Relaxed surfaces of AsS (P21/c)

Miller indices refer to the conventional cell with roughly a = 9.9 Å, b = 9.7 Å, c = 8.5 Å, beta = 97.3°. A slab's termination, or an adsorbate's site, needn't be the most stable one. Unless it was free, the lattice is the bulk crystal's, which may come from another functional.

A (20-1) slab (48 As and 48 S atoms), relaxed in r2SCAN+rVV10:
96
Lattice="9.5817 0 0 0 18.426 0 0 0 31.7788" pbc="T T F"
S 0.615 10.531 6.905
As 1.52 8.655 7.734
S 9.18 7.548 8.166
As 8.423 11.105 8.151
S 4.573 14.124 9.14
As 8.034 8.95 9.403
As 8.802 4.413 9.554
As 3.459 12.295 9.808
S 2.055 9.165 9.86
S 9.29 11.905 10.09
S 0.034 2.377 10.155
S 5.275 11.09 10.476
As 1.304 5.347 10.589
As 6.221 14.596 10.588
As 0.209 9.848 10.969
S 7.289 4.955 11.111
S 0.392 17.737 11.5
As 5.124 8.004 11.7
As 1.352 3.148 11.827
As 6.337 12.427 11.861
S 2.701 12.744 11.897
S 0.46 6.686 12.115
As 1.432 15.855 12.133
S 4.416 5.966 12.442
S 5.12 15.415 12.398
S 9.157 14.674 12.741
As 8.309 18.23 12.925
As 8.334 5.485 13.047
S 6.868 8.568 13.014
As 3.241 8.961 13.066
As 4.431 13.383 13.201
S 9.54 3.627 13.524
S 4.433 2.882 13.746
As 9.21 11.549 13.99
As 8.103 16.017 14.13
S 2.168 16.242 14.246
As 3.32 6.745 14.268
As 3.407 0.99 14.397
S 4.316 10.25 14.492
S 0.201 9.468 14.744
S 9.391 0.509 14.795
S 5.28 18.267 15.009
As 6.132 9.02 15.122
As 6.085 3.4 15.175
S 7.463 12.177 15.273
As 1.538 12.392 15.387
As 0.42 16.861 15.538
S 5.005 7.15 15.712
S 0.214 6.435 16.067
As 5.21 15.151 16.24
As 6.329 1.194 16.392
S 2.672 1.409 16.506
As 1.295 10.186 16.604
As 1.341 4.566 16.657
S 0.489 13.745 16.77
S 4.992 4.117 17.035
S 4.6 13.076 16.984
S 9.106 3.336 17.287
As 8.198 12.596 17.382
As 8.111 6.841 17.511
S 6.959 15.77 17.533
As 3.312 15.995 17.649
As 4.419 2.037 17.789
S 9.223 10.703 18.033
S 4.749 9.958 18.255
As 9.222 0.202 18.578
As 8.032 4.624 18.713
As 3.543 8.1 18.732
S 2.077 5.017 18.765
As 3.518 13.782 18.854
S 4.367 17.338 19.038
S 9.207 7.619 19.336
S 0.329 16.597 19.381
As 6.223 16.157 19.646
S 5.25 6.899 19.664
S 7.492 0.841 19.882
As 1.547 1.159 19.918
As 6.143 10.438 19.952
As 0.333 5.581 20.079
S 5.183 14.274 20.279
S 2.498 8.631 20.668
As 5 3.738 20.81
As 6.095 8.238 21.19
As 1.43 17.415 21.191
S 0.484 2.496 21.303
S 4.825 11.209 21.624
S 4.499 1.681 21.689
S 6.845 4.42 21.918
As 8.25 1.29 21.971
As 4.011 9.173 22.225
As 3.243 4.636 22.376
S 9.364 17.888 22.639
As 3.632 2.48 23.628
S 4.389 6.037 23.613
As 6.311 4.93 24.045
S 5.406 3.055 24.873

A (10-2) slab (48 As and 48 S atoms), relaxed in r2SCAN+rVV10:
96
Lattice="9.5817 0 0 0 20.62 0 0 0 28.2437" pbc="T T F"
S 4.692 6.822 6.86
S 0.099 17.132 6.86
As 5.578 8.703 7.778
As 8.794 19.013 7.778
As 3.36 6.328 8.619
As 1.431 16.638 8.619
S 9.208 1.77 8.808
S 5.164 12.08 8.808
As 3.488 8.781 9.167
As 1.303 19.091 9.167
As 1.53 2.898 9.28
S 7.056 8.007 9.306
As 3.261 13.208 9.28
S 7.317 18.317 9.306
S 0.584 4.814 9.971
S 4.207 15.125 9.971
S 4.705 5.483 10.212
S 0.085 15.793 10.212
As 8.036 1.922 10.659
As 6.337 12.232 10.659
S 0.394 7.986 10.957
S 4.397 18.296 10.957
As 5.976 7.141 11.096
As 8.397 17.451 11.096
S 2.065 1.805 11.174
S 4.322 8.717 11.198
S 2.726 12.115 11.174
S 0.469 19.027 11.198
As 8.397 4.349 11.272
As 5.976 14.659 11.272
As 9.228 9.998 11.735
As 5.145 20.308 11.735
As 0.202 1.491 12.414
As 4.589 11.801 12.414
S 5.218 2.835 12.92
As 1.473 7.379 12.855
S 9.154 13.145 12.92
As 3.317 17.689 12.855
S 7.475 9.526 13.074
S 6.898 19.836 13.074
S 9.286 3.572 13.214
S 5.086 13.882 13.214
As 3.413 4.182 13.28
As 1.378 14.492 13.28
As 1.517 9.837 13.41
As 3.274 20.147 13.41
S 4.567 5.964 14.055
S 0.224 16.274 14.055
S 9.358 6.713 14.189
S 5.014 17.023 14.189
As 6.308 2.84 14.834
As 8.065 13.15 14.834
As 8.204 8.495 14.963
S 4.496 9.105 15.029
As 6.169 18.805 14.963
S 0.295 19.415 15.029
S 2.684 3.151 15.169
S 2.107 13.461 15.169
S 0.428 9.842 15.323
S 4.363 20.152 15.323
As 6.264 5.298 15.388
As 8.108 15.608 15.388
As 9.38 0.876 15.829
As 4.992 11.186 15.829
As 4.437 2.679 16.509
As 0.354 12.989 16.509
S 9.113 3.96 17.046
As 3.606 8.328 16.972
S 5.26 14.27 17.046
As 1.185 18.638 16.972
S 7.517 0.563 17.069
As 1.185 5.536 17.148
S 6.856 10.873 17.069
As 3.606 15.846 17.148
S 5.185 4.691 17.287
S 9.187 15.001 17.287
As 1.546 0.445 17.585
As 3.245 10.755 17.585
S 9.496 7.194 18.032
S 4.876 17.504 18.032
S 5.374 7.863 18.272
S 8.998 18.173 18.272
S 2.265 4.67 18.938
S 2.526 14.98 18.938
As 6.321 9.779 18.963
As 8.051 20.089 18.963
As 8.278 3.896 19.076
As 6.094 14.206 19.076
S 0.373 0.597 19.436
S 4.418 10.907 19.436
As 8.151 6.349 19.625
As 6.221 16.659 19.625
As 0.787 3.974 20.466
As 4.003 14.284 20.466
S 9.482 5.855 21.384
S 4.89 16.165 21.384

A (120) slab (48 As and 48 S atoms), relaxed in r2SCAN+rVV10:
96
Lattice="8.433 0 0 2.645 21.9885 0 0 0 28.1375" pbc="T T F"
As 1.811 0.807 6.993
S 8.288 9.804 6.964
As 1.466 11.335 7.29
S 8.832 13.261 7.705
As 5.659 20.707 7.727
S 2.975 2.355 8.112
S 0.166 0.167 8.41
S 7.531 21.548 8.495
S 8.116 17.211 8.552
S 5.76 11.65 8.748
As 6.965 9.713 8.77
As 2.545 6.852 9.035
S 1.949 10.803 9.444
As 7.469 12.976 9.465
As 9.488 18.74 9.46
As 4.226 1.366 9.71
As 4.143 20.855 9.73
S 9.078 6.863 10.128
As 6.641 16.5 10.095
As 3.838 5.053 10.246
As 3.956 8.41 10.409
As 8.436 10.866 10.46
S 5.392 6.657 10.633
S 2.432 17.577 10.854
S 2.719 0.269 11.006
S 6.208 18.526 11.039
As 3.162 13.731 11.249
S 7.041 0.594 11.492
As 8.5 2.336 11.542
As 8.197 19.33 11.528
S 7.939 15.681 11.752
S 7.203 4.148 11.898
As 4.386 11.673 12.046
S 2.617 4.908 12.12
As 1.261 6.712 12.312
S 2.721 8.459 12.299
S 4.286 15.317 12.385
As 9.321 17.28 12.505
S 9.969 13.125 12.715
S 7.011 8.707 12.833
S 6.244 12.562 12.819
S 4.42 2.351 13.265
As 3.808 19.992 13.29
As 5.821 0.549 13.391
S 0.714 2.013 13.704
As 5.997 3.905 13.779
As 2.877 11.833 14.046
As 5.564 14.389 14.004
As 5.514 7.599 14.134
As 8.201 10.156 14.091
As 5.081 18.084 14.359
S 10.364 19.976 14.434
As 5.257 21.439 14.746
As 7.269 1.997 14.848
S 6.658 19.638 14.872
S 4.833 9.426 15.318
S 4.067 13.281 15.305
S 1.109 8.863 15.423
As 1.757 4.709 15.632
S 6.792 6.672 15.753
S 8.357 13.529 15.839
As 9.817 15.276 15.825
S 8.461 17.08 16.017
As 6.692 10.316 16.092
S 3.875 17.841 16.24
S 3.139 6.307 16.385
As 2.881 2.659 16.61
As 2.577 19.653 16.595
S 4.037 21.394 16.645
As 7.916 8.257 16.888
S 4.87 3.462 17.099
S 8.358 21.72 17.131
S 8.646 4.412 17.283
S 5.685 15.331 17.505
As 2.642 11.122 17.677
As 7.122 13.578 17.729
As 7.24 16.935 17.891
As 4.437 5.488 18.042
S 1.999 15.125 18.009
As 6.935 1.133 18.408
As 6.852 20.622 18.427
As 1.59 3.249 18.678
As 3.609 9.012 18.673
S 9.129 11.185 18.693
As 8.533 15.137 19.102
S 5.318 10.338 19.39
As 4.113 12.276 19.367
S 3.547 0.441 19.642
S 2.962 4.778 19.585
S 10.912 21.821 19.727
S 8.103 19.634 20.025
As 5.419 1.282 20.41
S 2.246 8.728 20.432
As 9.611 10.654 20.847
As 9.267 21.181 21.144
S 2.79 12.185 21.174
